Relaxed structures: F-43m BP(110) on P4mm BaTiO3(110)

3 cells of BP(110) on 2 of BaTiO3(110), with [1-1-2] along [1-10]; the film is strained by +3.0% and +1.4% in the plane and −0.5% along its normal. The learned potential PET-MAD placed the film on the substrate, for up to three pairs of terminations. DFT then relaxed up to 6 Å on each side of the interface, with the rest of the substrate held and the rest of the film rigid, and the same atoms of each slab alone.

The strained slab of F-43m BP(110) alone (42 B and 42 P atoms), relaxed in r2SCAN+rVV10:
84
Lattice="0 5.6231 0 -8.0758 0 0 0 0 34.56" pbc="T T F"
P -5.594 0.515 6.832
P -0.21 2.389 6.833
P -2.902 4.265 6.832
B -7.479 0.691 7.283
B -2.095 2.566 7.284
B -4.787 4.44 7.284
B -4.916 1.432 8.508
P -2.933 1.393 8.508
B -7.609 3.306 8.508
P -5.625 3.268 8.508
P -0.241 5.142 8.509
B -2.225 5.18 8.508
B -7.603 0.5 10.113
P -5.596 0.489 10.102
B -2.22 2.374 10.113
P -0.213 2.364 10.104
B -4.912 4.248 10.113
P -2.905 4.238 10.103
B -4.917 1.428 11.701
P -2.906 1.423 11.701
B -7.609 3.304 11.702
P -5.598 3.298 11.701
B -2.225 5.177 11.701
P -0.214 5.173 11.701
B -7.605 0.494 13.296
P -5.596 0.488 13.296
B -2.221 2.369 13.296
P -0.212 2.362 13.296
B -4.913 4.243 13.296
P -2.904 4.237 13.296
B -4.913 1.432 14.889
P -2.904 1.425 14.889
B -7.605 3.306 14.889
P -5.596 3.3 14.889
B -2.221 5.18 14.889
P -0.212 5.174 14.889
B -7.605 0.494 16.482
P -5.596 0.488 16.483
B -2.221 2.369 16.482
P -0.212 2.362 16.483
B -4.913 4.243 16.482
P -2.904 4.237 16.483
B -4.913 1.432 18.075
P -2.904 1.425 18.075
B -7.605 3.306 18.075
P -5.596 3.3 18.075
B -2.221 5.18 18.075
P -0.212 5.174 18.075
B -7.605 0.494 19.668
P -5.596 0.488 19.668
B -2.221 2.369 19.668
P -0.212 2.362 19.668
B -4.913 4.243 19.668
P -2.904 4.237 19.668
B -4.913 1.432 21.261
P -2.904 1.425 21.261
B -7.605 3.306 21.261
P -5.596 3.3 21.261
B -2.221 5.18 21.261
P -0.212 5.174 21.261
B -7.605 0.494 22.854
P -5.596 0.488 22.854
B -2.221 2.369 22.854
P -0.212 2.362 22.854
B -4.913 4.243 22.854
P -2.904 4.237 22.854
B -4.91 1.435 24.442
P -2.901 1.428 24.446
B -7.602 3.309 24.442
P -5.593 3.303 24.446
B -2.218 5.184 24.442
P -0.209 5.177 24.446
P -5.622 0.452 26.042
P -0.239 2.326 26.042
P -2.931 4.201 26.042
B -7.609 0.489 26.055
B -2.225 2.363 26.055
B -4.917 4.238 26.055
B -4.787 1.611 27.279
B -7.478 3.486 27.279
B -2.095 5.36 27.279
P -2.901 1.44 27.728
P -5.593 3.314 27.728
P -0.209 5.188 27.728
